Relaxed structures: amorphous Fe39Co30B17W14

A learned potential made each cell by melting and quenching, and DFT then relaxed it at 0 K.

A cell of the glass, with its volume free (B17Co29Fe38W14), relaxed in r2SCAN:
98
Lattice="10.2577 0 0 0 10.2577 0 0 0 10.2577" pbc="T T T"
Fe 5.812 2.689 0.011
Co 3.157 4.716 0.05
Fe 8.601 8.572 0.103
Fe 3.495 2.058 0.332
B 7.076 4.608 0.467
B 9.715 6.747 0.471
Co 1.244 3.292 0.657
Co 0.805 8.447 0.745
B 6.539 8.902 0.65
Fe 7.615 0.66 0.83
Co 1.496 0.674 1.139
Fe 9.609 2.029 1.074
Fe 9.221 4.792 1.062
B 3.741 6.508 1.128
Fe 7.224 6.823 1.094
W 1.407 6.089 1.532
W 5.039 0.048 1.702
Fe 7.459 2.927 1.83
W 5.236 4.748 1.832
Fe 2.854 8.452 1.866
B 4.984 2.484 2.075
Fe 9.787 9.981 2.089
Fe 2.686 3.883 2.362
W 5.284 7.683 2.446
B 1.082 2.082 2.482
Co 9.359 7.31 2.452
Fe 7.526 9.167 2.497
Co 3.16 1.375 2.637
Co 10.091 3.663 2.857
B 8.256 1.048 3.072
W 7.709 5.159 3.053
Co 3.339 6.262 3.242
Co 6.3 1.353 3.265
B 6.109 3.458 3.426
Fe 1.147 8.006 3.744
Fe 1.354 0.162 3.76
Co 3.757 9.545 3.785
Co 4.225 3 3.96
W 1.058 5.47 4.045
Co 7.232 7.328 4.053
Co 7.944 3.003 4.229
Fe 1.738 2.826 4.284
Fe 5.365 5.513 4.31
Fe 9.178 9.333 4.311
Fe 9.856 1.683 4.407
Co 6.107 9.33 4.445
B 3.017 1.121 4.672
Fe 9.254 6.772 4.943
Co 4.54 7.705 5.047
Co 9.592 4.285 5.214
Co 3.108 4.622 5.275
Co 4.834 0.945 5.402
W 7.438 0.817 5.472
B 1.572 1.253 5.651
W 5.931 3.203 5.728
Fe 2.599 6.875 5.705
Co 7.501 5.153 5.859
W 2.714 9.549 6.155
Co 6.443 7.318 6.261
Fe 0.395 8.247 6.328
Fe 8.076 8.858 6.337
Fe 3.293 2.51 6.434
Co 0.759 2.976 6.473
W 10.029 0.36 6.631
Fe 0.692 5.806 6.724
Fe 8.417 2.628 6.805
W 4.938 5.468 6.826
W 5.525 9.562 7.014
Co 8.758 6.895 7.283
B 1.701 1.188 7.492
B 1.967 7.49 7.601
Fe 5.88 1.77 7.678
Co 9.17 4.523 7.737
B 6.942 6.078 7.783
Fe 4.07 7.701 7.763
B 0.8 4.148 8.027
Fe 2.695 5.407 7.988
Co 3.63 0.839 8.187
Fe 6.763 4.046 8.181
B 9.143 8.891 8.159
W 7.899 0.447 8.343
Co 1.57 9.408 8.38
Fe 4.429 3.522 8.469
Co 10.244 2.1 8.615
Fe 2.231 2.998 8.686
Fe 6.863 8.06 8.698
Fe 0.191 7.496 8.856
B 1.769 1.1 9.376
Fe 8.249 5.848 9.426
Fe 5.599 0.219 9.536
Co 0.741 5.376 9.526
Co 8.121 2.905 9.63
B 9.905 3.768 9.608
W 5.355 5.79 9.568
Fe 10.091 0.065 9.716
Co 2.607 7.208 9.7
Fe 3.118 9.801 10.123
Fe 4.784 8.113 10.171

A cell of the glass, with its volume free (B17Co31Fe40W14), relaxed in r2SCAN:
102
Lattice="10.4128 0 0 0 10.4128 0 0 0 10.4128" pbc="T T T"
Fe 9.551 5.013 0.313
Fe 7.164 1.84 0.428
W 0.447 7.177 0.499
Fe 9.47 0.851 0.604
Fe 4.052 2.511 0.619
Co 7.077 4.939 0.644
Co 4.658 0.192 0.772
Co 0.823 9.748 0.779
Fe 2.938 6.453 1.026
Co 3.008 8.738 1.191
B 5.821 3.426 1.284
W 7.925 7.373 1.322
B 3.313 4.479 1.625
Fe 5.38 8.236 1.674
B 9.795 8.79 1.851
Co 7.972 9.865 1.914
W 10.098 2.943 1.954
Co 5.135 5.662 2.019
W 2.386 0.646 2.088
B 8.632 4.898 2.053
Co 2.194 3.034 2.261
Fe 1.144 5.235 2.324
B 8.378 1.44 2.441
W 5.898 1.043 2.671
Co 9.752 6.693 2.665
Co 10.192 0.348 2.803
B 3.589 7.41 2.764
Co 4.556 3.35 2.908
Co 1.526 7.952 2.859
W 7.333 3.339 3.053
Fe 7.206 5.95 3.291
W 4.136 9.517 3.447
B 1.145 1.731 3.652
Fe 3.148 5.391 3.707
W 6.95 8.542 3.772
Fe 9.598 4.65 3.885
Co 5.063 6.96 4.039
Co 9.65 8.81 4.026
Co 7.995 0.355 4.249
Fe 3.317 1.713 4.279
Co 1.467 3.615 4.447
Fe 1.456 10.031 4.37
W 9.585 2.258 4.614
B 5.379 2.445 4.557
Fe 5.669 4.673 4.59
Fe 0.856 6.372 4.687
Fe 8.823 6.729 4.809
Fe 5.749 0.276 5.021
Fe 2.828 7.842 4.979
Fe 7.195 2.192 5.625
Co 3.841 3.713 5.642
Fe 8.011 4.385 5.685
B 2.223 5.066 5.778
Fe 5.34 8.519 5.768
Fe 3.436 10.291 5.782
Fe 6.684 6.497 5.954
B 10.142 7.963 5.978
Co 1.191 1.458 6.086
Fe 9.577 10.337 6.1
Co 8.043 8.545 6.176
Fe 4.223 6.121 6.326
B 3.11 1.93 6.459
B 2.082 3.356 6.481
W 0.086 4.278 6.479
Fe 1.331 9.316 6.634
Co 5.063 1.694 6.694
Co 5.948 4.001 6.918
Fe 1.508 6.846 6.976
Co 7.052 0.046 7.067
Fe 9.11 6.337 7.076
Co 9.377 2.073 7.195
Co 3.573 8.455 7.239
B 5.024 10.062 7.276
Fe 2.513 4.912 7.878
Co 7.286 2.373 8.048
Fe 6.127 8.235 8.025
Fe 9.948 8.335 7.994
B 4.606 4.901 8.079
W 3.016 0.43 8.246
Co 1.179 2.799 8.243
Co 6.345 5.865 8.33
B 8.027 8.995 8.386
W 3.725 2.907 8.479
Fe 8.231 4.453 8.485
W 0.39 0.378 8.676
Co 3.917 6.747 8.717
Fe 0.235 5.574 8.774
Co 8.347 0.563 8.974
Fe 5.598 0.887 9.096
W 1.822 8.408 9.142
Fe 8.269 6.918 9.305
Fe 5.952 3.538 9.489
B 2.128 6.157 9.499
Fe 9.727 2.853 9.6
Fe 4.372 8.886 9.631
Fe 4.261 4.96 10.2
Co 9.22 9.022 10.15
Fe 6.816 9.387 10.209
Co 1.695 1.785 10.344
Co 5.78 6.944 10.279
B 2.574 10.263 10.318
Fe 1.718 4.231 10.409

A cell of the glass, with its volume free (B17Co29Fe38W14), relaxed in r2SCAN:
98
Lattice="10.2692 0 0 0 10.2692 0 0 0 10.2692" pbc="T T T"
Fe 2 4.734 0.169
Fe 8.038 5.343 0.157
Co 5.456 0.7 0.326
Co 9.504 1.856 0.482
Co 3.664 2.728 0.558
Fe 6.049 3.391 0.625
Co 0.076 6.566 0.749
B 3.538 7.553 0.711
Fe 1.546 8.618 0.949
Fe 7.83 7.631 1.084
Fe 9.84 9.905 1.123
B 2.103 6.552 1.181
Fe 3.981 5.297 1.336
Co 3.746 9.588 1.329
W 1.887 1.084 1.429
Fe 7.429 1.255 1.717
Co 8.406 3.494 1.941
Co 5.279 7.351 1.936
Fe 0.696 3.353 1.964
Fe 6.16 9.502 2.145
W 6.447 5.366 2.328
Fe 9.119 5.655 2.416
B 6.469 3.029 2.546
B 8.28 9.533 2.57
W 4.729 1.567 2.7
Co 3.038 3.605 2.663
Fe 3.008 7.62 2.711
Fe 9.929 8.061 2.746
Co 1.336 5.631 2.863
W 9.627 1.105 3.326
B 3.792 9.559 3.348
W 1.533 9.633 3.435
Co 7.54 7.661 3.483
Fe 1.749 2.112 3.858
Co 5.418 3.83 4.039
Co 10.034 4.007 4.033
W 3.704 5.802 4.037
Fe 7.686 2.539 4.104
B 1.425 7.339 4.062
Fe 5.309 8.096 4.118
B 5.159 10.203 4.114
Co 7.854 4.866 4.318
Fe 7.16 10.268 4.304
B 3.844 2.596 4.471
Fe 9.466 6.671 4.661
Fe 9.079 9.281 5.007
Co 2.542 3.951 5.194
Co 5.863 5.971 5.162
W 3.263 0.6 5.275
Fe 5.767 1.706 5.271
W 3.214 8.102 5.403
Co 0.758 0.638 5.523
Fe 1.253 5.845 5.561
Co 0.815 8.49 5.67
Fe 0.6 3.007 5.935
B 7.723 5.936 6.098
Fe 5.195 9.612 6.056
W 8.657 1.445 6.245
W 6.992 8.035 6.159
Co 4.659 3.639 6.301
Fe 7.132 3.743 6.337
Fe 9.437 4.778 6.374
B 6.786 0.383 6.726
Fe 3.536 5.674 6.693
Fe 9.345 7.38 6.962
B 10.058 9.82 6.976
Co 2.512 2.154 7.094
B 0.474 1.512 7.36
Fe 4.935 1.552 7.476
Co 5.736 5.744 7.501
B 3.711 9.795 7.451
W 1.803 7.262 7.588
Fe 4.653 7.781 7.644
Co 8.224 9.509 7.68
Co 1.696 10.06 7.667
Co 1.579 4.418 7.798
Co 7.976 5.586 8.109
Co 9.302 3.101 8.168
Co 5.835 9.721 8.361
Fe 6.431 3.79 8.611
Fe 3.896 3.869 8.653
Co 10.216 5.847 8.666
Fe 9.759 0.641 8.831
W 7.319 1.495 8.864
Co 7.368 7.657 8.898
Co 3.471 0.829 9.222
Fe 3.545 6.252 9.204
W 10.175 8.476 9.162
Fe 2.969 8.777 9.294
W 1.432 2.294 9.385
B 5.098 2.271 9.417
B 1.61 6.982 9.787
B 1.302 10.236 9.78
Fe 5.812 5.952 9.944
B 8.068 3.249 10.087
Fe 10.021 4.133 10.198
Fe 5.422 8.398 10.166
Fe 7.732 9.737 10.219

A cell of the glass, with its volume free (B17Co31Fe40W14), relaxed in r2SCAN:
102
Lattice="10.3998 0 0 0 10.3998 0 0 0 10.3998" pbc="T T T"
Co 2.198 7.016 0.046
Fe 3.762 0.926 0.228
Fe 1.268 1.669 0.232
Fe 7.682 1.431 0.338
Fe 9.047 5.181 0.334
B 5.614 7.565 0.421
Fe 6.167 9.613 0.519
Fe 3.906 8.815 0.698
Co 1.576 4.497 0.81
Fe 1.311 9.031 0.776
B 5.723 1.271 1.017
W 7.863 7.47 1.001
Fe 9.953 0.257 1.07
Fe 9.54 2.971 1.061
B 5.17 4.348 1.303
Co 7.191 3.655 1.367
Fe 4.148 6.506 1.465
B 9.683 8.614 1.453
Co 0.021 6.639 1.658
B 2.202 2.736 1.901
Fe 2.374 0.443 2.064
Fe 4.488 2.474 2.113
Fe 6.304 5.912 2.13
Co 7.903 9.793 2.05
B 8.72 1.4 2.246
Fe 4.939 0.002 2.55
Fe 5.736 8.173 2.607
Co 0.437 1.789 2.702
Fe 3.412 4.494 2.653
Co 2.122 6.494 2.662
Co 6.78 1.537 2.766
Fe 0.664 4.172 2.944
Co 3.135 8.594 2.853
W 8.562 5.279 3.034
Co 0.698 8.609 3.03
Fe 8.743 7.949 3.387
Co 8.739 2.9 3.579
W 6.151 3.918 3.722
B 3.385 0.587 3.839
Co 2.555 2.473 3.91
W 9.211 0.173 4.087
Fe 0.258 6.415 4.076
W 4.409 6.473 4.207
Co 6.654 9.626 4.241
Fe 1.42 0.009 4.253
Co 6.898 6.689 4.371
Co 4.979 1.543 4.554
Co 2.109 5.018 4.707
B 9.822 4.507 4.788
Fe 4.256 9.267 4.772
Co 2.236 7.653 4.983
Fe 7.263 1.709 5.104
W 0.361 2.462 5.177
Fe 4.113 3.824 5.224
B 8.081 8.33 5.332
Fe 10.308 8.408 5.362
Fe 7.849 4.096 5.71
Fe 8.86 6.294 5.712
Fe 2.816 1.017 5.915
B 1.946 9.37 5.999
Co 5.761 5.374 6.174
Co 7.942 10.12 6.231
Fe 5.555 0.153 6.414
Co 0.837 6.011 6.396
W 6.169 7.963 6.541
W 0.095 0.149 6.594
Fe 3.412 6.261 6.617
Fe 5.814 2.791 6.703
Fe 8.758 2.018 6.941
W 2.22 3.577 6.875
Fe 9.99 4.081 6.925
Co 3.67 8.887 7.012
B 2.118 10.207 7.542
W 9.027 8.165 7.628
Co 7.525 5.931 7.675
W 1.391 7.977 7.756
B 8.75 0.007 8.036
W 4.075 1.397 8.039
B 6.498 4.265 7.955
Fe 4.363 4.405 7.953
B 7.16 9.5 7.995
Fe 1.359 1.68 8.113
Co 6.957 1.104 8.25
Co 9.911 5.85 8.406
Fe 2.039 5.455 8.607
Fe 5.116 9.49 8.769
Co 4.141 7.184 8.963
Co 8.14 3.618 9.093
Fe 6.72 7.852 9.073
Co 0.311 9.929 9.075
Fe 9.508 1.59 9.194
Fe 0.361 3.707 9.274
Co 2.725 9.66 9.326
B 8.333 6.666 9.355
Fe 2.811 3.062 9.515
B 5.694 0.829 9.746
W 5.586 2.983 9.759
W 6.292 5.535 9.928
Co 8.387 9.632 9.875
Co 10.078 7.694 9.956
B 0.564 5.855 10.111
Co 3.775 4.973 10.254
